Relaxed surfaces of Zr4AlGe7 (I-4m2)

Miller indices refer to the conventional cell with roughly a = 3.9 Å, c = 29.9 Å. A slab's termination, or an adsorbate's site, needn't be the most stable one. Unless it was free, the lattice is the bulk crystal's, which may come from another functional.

A (001) slab (1 Al, 7 Ge and 4 Zr atoms), relaxed in RPBE with the first 4 atoms held:
12
Lattice="3.8549 0 0 0 3.8549 0 0 0 28.2422" pbc="T T F"
Zr 0 0 12.608
Ge 1.927 1.927 13.316
Ge 0 1.927 15.2
Zr 1.927 0 15.716
Ge 0 0 7.614
Zr 1.927 1.927 8.203
Ge 1.927 0 10.406
Ge 0 1.927 10.409
Al 0 0 17.985
Ge 1.927 1.927 17.983
Zr 0 1.927 20.234
Ge 1.927 0 20.663

A (001) slab with H added as an adsorbate (2 Al, 14 Ge, 1 H and 8 Zr atoms), relaxed in RPBE with the first 16 atoms held:
25
Lattice="3.8549 3.8549 0 -3.8549 3.8549 0 0 0 28.2422" pbc="T T F"
Ge -1.927 3.855 6.329
Ge 1.927 3.855 6.329
Zr 0 1.927 6.758
Zr 0 5.782 6.758
Al 0 0 9.007
Ge -1.927 1.927 9.009
Ge 1.927 1.927 9.009
Al 0 3.855 9.007
Zr -1.927 3.855 11.276
Zr 1.927 3.855 11.276
Ge 0 1.927 11.792
Ge 0 5.782 11.792
Ge -1.927 1.927 13.676
Ge 1.927 1.927 13.676
Zr 0 0 14.384
Zr 0 3.855 14.384
Ge 0 1.929 16.608
Ge -1.928 3.855 16.61
Ge 1.928 3.855 16.61
Ge 0 5.781 16.608
Zr -1.927 1.927 18.803
Zr 1.927 1.927 18.803
Ge 0 3.855 19.312
Ge 0 0 19.818
H 0 0 21.403

A (001) slab with H added as an adsorbate (2 Al, 14 Ge, 1 H and 8 Zr atoms), relaxed in RPBE with the first 16 atoms held:
25
Lattice="3.8549 3.8549 0 -3.8549 3.8549 0 0 0 28.2422" pbc="T T F"
Ge -1.927 3.855 6.329
Ge 1.927 3.855 6.329
Zr 0 1.927 6.758
Zr 0 5.782 6.758
Al 0 0 9.007
Ge -1.927 1.927 9.009
Ge 1.927 1.927 9.009
Al 0 3.855 9.007
Zr -1.927 3.855 11.276
Zr 1.927 3.855 11.276
Ge 0 1.927 11.792
Ge 0 5.782 11.792
Ge -1.927 1.927 13.676
Ge 1.927 1.927 13.676
Zr 0 0 14.384
Zr 0 3.855 14.384
Ge -0.004 1.927 16.603
Ge 1.928 3.845 16.595
Ge -1.927 3.854 16.604
Ge -0.007 5.781 16.593
Zr -1.888 1.969 18.757
Zr -1.847 5.862 18.873
Ge 0.039 3.893 19.322
Ge 0.009 0.014 19.554
H -0.972 6.732 20.607

A (001) slab (2 Al, 14 Ge and 8 Zr atoms), relaxed in RPBE with the first 16 atoms held:
24
Lattice="3.8549 3.8549 0 -3.8549 3.8549 0 0 0 28.2422" pbc="T T F"
Ge -1.927 3.855 6.329
Ge 1.927 3.855 6.329
Zr 0 1.927 6.758
Zr 0 5.782 6.758
Al 0 0 9.007
Ge -1.927 1.927 9.009
Ge 1.927 1.927 9.009
Al 0 3.855 9.007
Zr -1.927 3.855 11.276
Zr 1.927 3.855 11.276
Ge 0 1.927 11.792
Ge 0 5.782 11.792
Ge -1.927 1.927 13.676
Ge 1.927 1.927 13.676
Zr 0 0 14.384
Zr 0 3.855 14.384
Ge 0 1.928 16.587
Ge -1.928 3.855 16.591
Ge 1.928 3.855 16.591
Ge 0 5.782 16.587
Zr -1.927 1.927 18.798
Zr 1.927 1.927 18.798
Ge 0 0 19.365
Ge 0 3.855 19.37

A (001) slab with OH added as an adsorbate (2 Al, 14 Ge, 1 H, 1 O and 8 Zr atoms), relaxed in RPBE with the first 16 atoms held:
26
Lattice="3.8549 3.8549 0 -3.8549 3.8549 0 0 0 28.2422" pbc="T T F"
Ge 0 0 6.364
Ge 0 3.855 6.364
Zr -1.927 1.927 6.953
Zr 1.927 1.927 6.953
Ge 0 1.927 9.159
Ge -1.927 3.855 9.156
Ge 1.927 3.855 9.156
Ge 0 5.782 9.159
Zr 0 0 11.358
Zr 0 3.855 11.358
Ge -1.927 1.927 12.066
Ge 1.927 1.927 12.066
Ge 0 1.927 13.95
Ge 0 5.782 13.95
Zr -1.927 3.855 14.466
Zr 1.927 3.855 14.466
Ge -1.884 1.927 16.691
Ge 1.901 1.927 16.714
Al 0.004 3.9 16.745
Al 0.004 7.665 16.745
Zr -0.032 1.927 18.912
Ge -1.971 3.848 19.293
Ge 1.884 3.862 19.293
Zr -0.053 5.782 19.346
O -0.075 5.782 21.337
H -0.744 5.782 22.033

A (001) slab with OH added as an adsorbate (2 Al, 14 Ge, 1 H, 1 O and 8 Zr atoms), relaxed in RPBE with the first 16 atoms held:
26
Lattice="3.8549 3.8549 0 -3.8549 3.8549 0 0 0 28.2422" pbc="T T F"
Ge -1.927 3.855 6.329
Ge 1.927 3.855 6.329
Zr 0 1.927 6.758
Zr 0 5.782 6.758
Al 0 0 9.007
Ge -1.927 1.927 9.009
Ge 1.927 1.927 9.009
Al 0 3.855 9.007
Zr -1.927 3.855 11.276
Zr 1.927 3.855 11.276
Ge 0 1.927 11.792
Ge 0 5.782 11.792
Ge -1.927 1.927 13.676
Ge 1.927 1.927 13.676
Zr 0 0 14.384
Zr 0 3.855 14.384
Ge 0.002 1.924 16.595
Ge 1.927 3.828 16.612
Ge -1.927 3.866 16.595
Ge -0.002 5.778 16.595
Zr -1.927 1.952 18.752
Zr 1.927 1.968 19.134
Ge 0.006 0.031 19.279
Ge -0.006 3.886 19.279
O 1.927 1.973 21.144
H 1.927 2.661 21.822
